Relaxed structures from a DFT study of the aqueous cleavage of the Si-C bond of Si(CH2SiH3)(OH)2-CH2SiH3 (a cluster model of SiC or SiCO) by water; 3 further explicit waters

They can include metastable forms and fragments. Learned potentials proposed many of the starting structures.

The reactants' complex (2 C, 20 H, 6 O and 3 Si atoms, singlet), relaxed in B3LYP-D4 in a continuum of water:
31
pbc="F F F"
O -1.231 0.623 0.541
Si 0.033 -0.355 0.084
O 1.021 0.483 -0.96
C 0.929 -0.784 1.652
Si -0.074 -1.571 3.022
C -0.571 -1.829 -0.868
Si 0.725 -2.947 -1.626
O -2.651 1.503 -1.589
O 1.939 2.779 0.135
O -0.281 2.923 1.752
O -0.409 1.341 -3.168
H -1.814 0.964 -0.19
H 1.433 1.314 -0.598
H 1.385 0.139 2.053
H 1.76 -1.465 1.398
H 0.8 -1.978 4.153
H -0.784 -2.784 2.536
H -1.091 -0.624 3.549
H -1.202 -2.437 -0.196
H -1.228 -1.471 -1.682
H 1.699 -3.407 -0.601
H 1.479 -2.242 -2.694
H 0.098 -4.153 -2.229
H -1.911 1.5 -2.248
H -2.92 2.431 -1.513
H 1.213 2.913 0.795
H 2.742 2.653 0.663
H -0.131 2.75 2.694
H -0.699 2.099 1.404
H 0.186 1.01 -2.453
H -0.444 0.623 -3.817

The products' complex (2 C, 20 H, 6 O and 3 Si atoms, singlet), relaxed in B3LYP-D4 in a continuum of water:
31
pbc="F F F"
O 0.295 0.325 0.862
Si -0.772 -0.901 0.635
O -0.9 -1.249 -0.994
C -2.402 -0.403 1.342
Si -2.397 0.328 3.068
C 0.682 2.258 -2.199
Si -0.969 2.74 -1.47
O -0.245 -2.29 1.321
O 1.536 -1.422 -2.359
O 2.443 -2.513 1.537
O 2.738 -0.378 -0.169
H 1.21 0.206 0.509
H 0.551 1.853 -3.215
H -3.058 -1.292 1.344
H -2.87 0.334 0.666
H -1.707 1.643 3.085
H -3.787 0.533 3.553
H -1.705 -0.571 4.029
H 1.349 3.133 -2.258
H 1.169 1.49 -1.58
H -0.829 3.274 -0.09
H -1.623 3.79 -2.297
H -1.898 1.578 -1.42
H 0.734 -2.432 1.415
H 1.757 -2.352 -2.518
H 0.645 -1.439 -1.941
H -1.4 -0.622 -1.539
H 2.715 -1.78 0.936
H 2.807 -3.318 1.139
H 3.489 0.209 -0.343
H 2.442 -0.733 -1.047

An intermediate (2 C, 20 H, 6 O and 3 Si atoms, singlet), relaxed in B3LYP-D4 in a continuum of water:
31
pbc="F F F"
O -0.362 -0.004 -2.507
Si -0.55 0.067 -0.722
O -0.366 0.082 1.134
C -1.768 -1.384 -0.658
Si -1.012 -3.075 -0.866
C -1.284 1.815 -0.732
Si -0.067 3.199 -1.011
O 1.165 -0.192 -0.687
O 2.718 -0.391 1.247
O 0.946 -1.839 2.427
O 1.472 1.579 2.342
H -1.197 0.114 -2.979
H -1.226 0.225 1.553
H -2.493 -1.27 -1.483
H -2.34 -1.39 0.285
H -0.074 -3.412 0.24
H -2.051 -4.144 -0.88
H -0.25 -3.193 -2.138
H -1.822 2.032 0.206
H -2.018 1.883 -1.555
H 0.684 3.035 -2.284
H -0.746 4.524 -1.073
H 0.939 3.29 0.083
H 1.541 -0.256 -1.577
H 2.207 -1.1 1.773
H 2.12 -0.319 0.373
H 2.453 0.466 1.732
H 0.331 -1.204 1.95
H 0.784 -2.704 2.021
H 0.692 1.133 1.894
H 1.572 2.433 1.893

A reactant or product on its own (1 C, 8 H, 3 O and 2 Si atoms, singlet), relaxed in B3LYP-D4 in a continuum of water:
14
pbc="F F F"
O -1.089 -1.054 -1.231
Si 0.405 -0.538 -0.759
O 1.176 -1.625 0.206
O 1.382 -0.367 -2.08
C 0.154 1.007 0.211
Si -0.851 0.9 1.792
H -1.162 -1.797 -1.848
H 1.518 -2.446 -0.178
H 1.048 0.132 -2.84
H -0.332 1.747 -0.449
H 1.149 1.413 0.467
H -0.219 -0.029 2.763
H -0.95 2.239 2.43
H -2.228 0.418 1.516
